Relaxed crystal structures

KZn(CO3)F (P-6c2), relaxed in r2SCAN:
{"group": "P-6c2", "cell": {"a": 5.001, "c": 8.372}, "sites": [["K", "2a", 0, 0, 0], ["Zn", "2d", "1/3", "2/3", 0.25], ["C", "2f", "2/3", "1/3", 0.25], ["O", "6k", 0.3969, 0.0918, 0.25], ["F", "2c", "1/3", "2/3", 0]]}

KZnPO4 (P63), relaxed in r2SCAN:
{"group": "P6_3", "cell": {"a": 5.172, "c": 8.845}, "sites": [["K", "2a", 0, 0, 0.99], ["P", "2b", "1/3", "2/3", 0.2937], ["Zn", "2b", "1/3", "2/3", 0.6869], ["O", "2b", "1/3", "2/3", 0.4667], ["O", "6c", 0.3317, 0.3842, 0.2364]]}

KZn(SO4)Cl (P3), relaxed in r2SCAN:
{"group": "P3", "cell": {"a": 4.905, "c": 7.191}, "sites": [["K", "1a", 0, 0, 0.347], ["S", "1b", "1/3", "2/3", 0.0599], ["O", "1b", "1/3", "2/3", 0.2626], ["O", "3d", 0.3311, 0.3804, -0.0111], ["Zn", "1c", "2/3", "1/3", 0.8712], ["Cl", "1c", "2/3", "1/3", 0.5663]]}

KZn(SO4)Cl (P4/n), relaxed in r2SCAN:
{"group": "P4/n", "origin": 2, "cell": {"a": 6.228, "c": 6.939}, "sites": [["K", "2b", 0.25, 0.75, 0.5], ["S", "2a", 0.25, 0.75, 0], ["Zn", "2c", 0.25, 0.25, 0.1651], ["Cl", "2c", 0.25, 0.25, 0.4997], ["O", "8g", 0.3113, 0.5688, 0.1265]]}

KZn(SO4)Br (P4/n), relaxed in r2SCAN:
{"group": "P4/n", "origin": 2, "cell": {"a": 6.329, "c": 6.884}, "sites": [["K", "2b", 0.25, 0.75, 0.5], ["S", "2a", 0.25, 0.75, 0], ["Zn", "2c", 0.25, 0.25, 0.164], ["Br", "2c", 0.25, 0.25, 0.5241], ["O", "8g", 0.2985, 0.5679, 0.1274]]}

KZn(SO4)F (P4/n), relaxed in r2SCAN:
{"group": "P4/n", "origin": 2, "cell": {"a": 6.033, "c": 6.902}, "sites": [["K", "2b", 0.25, 0.75, 0.5], ["S", "2a", 0.25, 0.75, 0], ["Zn", "2c", 0.25, 0.25, 0.1718], ["F", "2c", 0.25, 0.25, 0.4492], ["O", "8g", 0.3322, 0.5715, 0.1281]]}

KZn(SO4)F (P63), relaxed in r2SCAN:
{"group": "P6_3", "cell": {"a": 5.059, "c": 10.957}, "sites": [["K", "2a", 0, 0, 0.98], ["S", "2b", "1/3", "2/3", 0.2246], ["Zn", "2b", "1/3", "2/3", 0.7513], ["O", "2b", "1/3", "2/3", 0.357], ["O", "6c", 0.3548, 0.4026, 0.175], ["F", "2b", "1/3", "2/3", 0.9191]]}

KMg(SO4)F (P63), relaxed in r2SCAN:
{"group": "P6_3", "cell": {"a": 5.263, "c": 8.408}, "sites": [["K", "2a", 0, 0, 0.98], ["S", "2b", "1/3", "2/3", 0.2879], ["Mg", "2b", "1/3", "2/3", 0.7134], ["O", "2b", "1/3", "2/3", 0.464], ["O", "6c", 0.3055, 0.3889, 0.2284], ["F", "2b", "1/3", "2/3", 0.9335]]}

KZn(SO4)Cl (P4/n), relaxed in PBEsol:
{"group": "P4/n", "origin": 2, "cell": {"a": 6.219, "c": 6.975}, "sites": [["K", "2b", 0.25, 0.75, 0.5], ["S", "2a", 0.25, 0.75, 0], ["Zn", "2c", 0.25, 0.25, 0.1653], ["Cl", "2c", 0.25, 0.25, 0.4949], ["O", "8g", 0.3134, 0.5686, 0.1271]]}

KZn(SO4)Cl (P21), relaxed in r2SCAN:
{"group": "P2_1", "cell": {"a": 4.815, "b": 8.434, "c": 6.958, "beta": 91.64}, "sites": [["K", "2a", 0.9895, 0.667, 0.3878], ["S", "2a", 0.902, 0.0002, 0.0699], ["O", "2a", 1.0163, 0.0378, 0.2588], ["O", "2a", 0.7232, 0.1295, -0.0139], ["O", "2a", 0.7278, 0.8534, 0.0805], ["O", "2a", 0.1211, -0.0251, -0.0735], ["Zn", "2a", 0.4229, 0.8183, 0.8923], ["Cl", "2a", 0.5091, 0.8608, 0.5872]]}

KZn(SO4)Cl (P-1), relaxed in r2SCAN:
{"group": "P-1", "cell": {"a": 4.897, "b": 8.976, "c": 9.652, "alpha": 125.48, "beta": 73.26, "gamma": 88.79}, "sites": [["K", "2i", 0.3234, 0.4754, 0.7771], ["S", "2i", 0.6821, 0.8183, 0.0335], ["O", "2i", 0.878, 0.7643, 0.8528], ["O", "2i", 0.7575, 0.6664, 0.0411], ["O", "2i", 0.7095, 1.0023, 0.1847], ["O", "2i", 0.3705, 0.8435, 0.046], ["Zn", "2i", 0.0671, 0.0807, 0.233], ["Cl", "2i", 0.9745, 0.2497, 0.5264]]}
